Relaxed structures from a DFT study of the aqueous equilibrium [Al(H2O)6]³⁺ + CHO2⁻ ⇌ [Al(CHO2)(H2O)5]²⁺ + H2O; ligand, in any protonation state: formate

They can include metastable forms and fragments. Learned potentials proposed many of the starting structures.

A dissolved species (1 Al, 1 C, 11 H and 7 O atoms, charge +2, singlet), relaxed in B3LYP-D4 in a continuum of water:
20
pbc="F F F"
Al 0.106 -0.163 -0.122
O 0.729 1.544 0.252
C 0.375 2.428 1.115
O -0.516 2.281 1.967
H 0.934 3.382 1.063
O -1.062 -0.147 1.365
O -0.449 -1.94 -0.622
O -1.278 0.52 -1.287
O 1.467 -0.962 0.986
O 1.33 -0.197 -1.586
H -1.966 -0.497 1.311
H -1.072 0.78 1.773
H -0.199 -2.711 -0.085
H -1.338 -2.105 -0.979
H -1.243 0.364 -2.246
H -2.213 0.48 -1.02
H 1.225 -1.457 1.787
H 2.244 -1.397 0.594
H 1.694 0.628 -1.95
H 1.235 -0.832 -2.316

A dissolved species (1 Al, 1 C, 11 H and 7 O atoms, charge +2, singlet), relaxed in B3LYP-D4 in a continuum of water:
20
pbc="F F F"
Al -0.063 -0.199 0.094
O -0.079 1.46 0.922
C 0.47 2.584 0.629
O 1.226 2.783 -0.336
H 0.226 3.417 1.317
O -0.134 -1.967 -0.669
O -1.354 -0.766 1.381
O 1.257 0.352 -1.146
O -1.484 0.307 -1.115
O 1.329 -0.833 1.27
H 0.61 -2.585 -0.565
H -0.526 -2.124 -1.545
H -1.896 -1.563 1.248
H -1.881 -0.121 1.882
H 1.395 1.352 -1.067
H 1.225 0.092 -2.081
H -2.361 -0.111 -1.05
H -1.299 0.445 -2.06
H 2.209 -1.048 0.918
H 1.13 -1.474 1.973

A dissolved species (1 Al, 1 C, 11 H and 7 O atoms, charge +2, singlet), relaxed in B3LYP-D4 in a continuum of water:
20
pbc="F F F"
Al -0.025 -0.224 -0.04
O -1.236 0.91 0.79
C -1.14 2.115 1.227
O -0.104 2.799 1.219
H -2.077 2.539 1.636
O -1.464 -1.429 -0.308
O -0.361 0.573 -1.767
O 1.123 -1.499 -0.92
O 0.392 -1.098 1.629
O 1.419 0.965 0.269
H -1.409 -2.282 -0.769
H -2.39 -1.235 -0.092
H -0.84 0.087 -2.46
H 0.317 1.117 -2.205
H 1.821 -1.965 -0.429
H 1.459 -1.33 -1.817
H 0.075 -2 1.809
H 1.279 -1.015 2.02
H 2.102 1.126 -0.404
H 1.059 1.846 0.612

A dissolved species with 12 outer waters (1 Al, 1 C, 35 H and 19 O atoms, charge +2, singlet), relaxed in B3LYP-D4 in a continuum of water:
56
pbc="F F F"
Al -0.565 0.681 0.498
O -0.267 2.431 1.147
C 0.304 3.472 0.678
O 0.817 3.571 -0.455
H 0.324 4.346 1.358
O -0.82 -1.151 -0.067
O -1.419 0.261 2.119
O 0.266 1.1 -1.159
O -2.229 1.172 -0.286
O 1.146 0.178 1.313
H -0.127 -1.791 0.232
H -0.951 -1.324 -1.051
H -2.035 -0.507 2.192
H -1.349 0.764 2.987
H 0.631 2.023 -1.161
H 0.825 0.486 -1.713
H -3.083 0.906 0.161
H -2.359 1.025 -1.27
H 1.995 0.497 0.881
H 1.274 -0.799 1.406
O 1.59 -0.622 -2.678
H 2.068 -0.261 -3.44
H 2.264 -1.087 -2.12
O 3.272 -1.699 -0.851
H 4.104 -2.144 -1.075
H 3.518 -0.831 -0.444
O -1.579 -4.059 -3.543
H -1.963 -4.071 -4.434
H -2.245 -4.495 -2.987
O 3.499 0.776 0.283
H 3.539 1.589 -0.292
H 4.149 0.917 0.989
O -3.042 -1.846 1.708
H -2.442 -2.09 0.979
H -3.183 -2.652 2.229
O -1.076 1.61 4.332
H -1.326 1.128 5.134
H -0.085 1.584 4.304
O -0.993 -1.536 -2.654
H -0.047 -1.348 -2.851
H -1.195 -2.444 -2.991
O -4.481 0.372 0.898
H -4.177 -0.514 1.196
H -5.188 0.2 0.258
O 1.589 1.454 3.818
H 1.471 0.968 2.974
H 2.107 0.859 4.382
O 3.473 3.033 -1.179
H 3.484 2.895 -2.138
H 2.567 3.345 -0.977
O 1.323 -2.467 0.883
H 2.099 -2.399 0.272
H 1.449 -3.255 1.431
O -2.624 0.629 -2.844
H -2.036 -0.162 -2.919
H -2.261 1.283 -3.461
